Relaxed crystal structures

ScNiSb (F-43m), relaxed in r2SCAN+rVV10:
{"group": "F-43m", "cell": {"a": 6.057}, "sites": [["Sc", "4a", 0, 0, 0], ["Ni", "4c", 0.25, 0.25, 0.25], ["Sb", "4b", 0.5, 0.5, 0.5]]}

VRuSb (F-43m), relaxed in r2SCAN+rVV10:
{"group": "F-43m", "cell": {"a": 5.991}, "sites": [["V", "4a", 0, 0, 0], ["Ru", "4c", 0.25, 0.25, 0.25], ["Sb", "4b", 0.5, 0.5, 0.5]]}

NbRuSb (F-43m), relaxed in r2SCAN+rVV10:
{"group": "F-43m", "cell": {"a": 6.145}, "sites": [["Nb", "4a", 0, 0, 0], ["Ru", "4c", 0.25, 0.25, 0.25], ["Sb", "4b", 0.5, 0.5, 0.5]]}

MgAgSb (F-43m), relaxed in r2SCAN+rVV10:
{"group": "F-43m", "cell": {"a": 6.484}, "sites": [["Mg", "4a", 0, 0, 0], ["Ag", "4c", 0.25, 0.25, 0.25], ["Sb", "4b", 0.5, 0.5, 0.5]]}

LiCdSb (F-43m), relaxed in r2SCAN+rVV10:
{"group": "F-43m", "cell": {"a": 6.599}, "sites": [["Li", "4a", 0, 0, 0], ["Cd", "4c", 0.25, 0.25, 0.25], ["Sb", "4b", 0.5, 0.5, 0.5]]}

NaCdSb (F-43m), relaxed in r2SCAN+rVV10:
{"group": "F-43m", "cell": {"a": 6.814}, "sites": [["Na", "4a", 0, 0, 0], ["Cd", "4c", 0.25, 0.25, 0.25], ["Sb", "4b", 0.5, 0.5, 0.5]]}

NbOsSb (F-43m), relaxed in r2SCAN+rVV10:
{"group": "F-43m", "cell": {"a": 6.184}, "sites": [["Nb", "4a", 0, 0, 0], ["Os", "4c", 0.25, 0.25, 0.25], ["Sb", "4b", 0.5, 0.5, 0.5]]}

VOsSb (F-43m), relaxed in r2SCAN+rVV10:
{"group": "F-43m", "cell": {"a": 6.028}, "sites": [["V", "4a", 0, 0, 0], ["Os", "4c", 0.25, 0.25, 0.25], ["Sb", "4b", 0.5, 0.5, 0.5]]}

TiRhSb (F-43m), relaxed in r2SCAN+rVV10:
{"group": "F-43m", "cell": {"a": 6.087}, "sites": [["Ti", "4a", 0, 0, 0], ["Rh", "4c", 0.25, 0.25, 0.25], ["Sb", "4b", 0.5, 0.5, 0.5]]}

VFeSb (F-43m), relaxed in r2SCAN+rVV10:
{"group": "F-43m", "cell": {"a": 5.812}, "sites": [["V", "4a", 0, 0, 0], ["Fe", "4c", 0.25, 0.25, 0.25], ["Sb", "4b", 0.5, 0.5, 0.5]]}

VFeSb (F-43m), no spin, relaxed in r2SCAN+rVV10:
{"group": "F-43m", "cell": {"a": 5.736}, "sites": [["V", "4a", 0, 0, 0], ["Fe", "4c", 0.25, 0.25, 0.25], ["Sb", "4b", 0.5, 0.5, 0.5]]}

LiMgSb (F-43m), relaxed in r2SCAN+rVV10:
{"group": "F-43m", "cell": {"a": 6.59}, "sites": [["Li", "4a", 0, 0, 0], ["Mg", "4c", 0.25, 0.25, 0.25], ["Sb", "4b", 0.5, 0.5, 0.5]]}

MgAgSb (F-43m), relaxed in PBE:
{"group": "F-43m", "cell": {"a": 6.708}, "sites": [["Mg", "4a", 0, 0, 0], ["Sb", "4c", 0.25, 0.25, 0.25], ["Ag", "4b", 0.5, 0.5, 0.5]]}

MgAgSb (F-43m), relaxed in r2SCAN+rVV10:
{"group": "F-43m", "cell": {"a": 6.628}, "sites": [["Mg", "4a", 0, 0, 0], ["Sb", "4c", 0.25, 0.25, 0.25], ["Ag", "4b", 0.5, 0.5, 0.5]]}

CaAuSb (F-43m), relaxed in HSE06:
{"group": "F-43m", "cell": {"a": 6.767}, "sites": [["Ca", "4a", 0, 0, 0], ["Au", "4c", 0.25, 0.25, 0.25], ["Sb", "4b", 0.5, 0.5, 0.5]]}

TaRuSb (F-43m), relaxed in r2SCAN+rVV10:
{"group": "F-43m", "cell": {"a": 6.137}, "sites": [["Ta", "4a", 0, 0, 0], ["Ru", "4c", 0.25, 0.25, 0.25], ["Sb", "4b", 0.5, 0.5, 0.5]]}
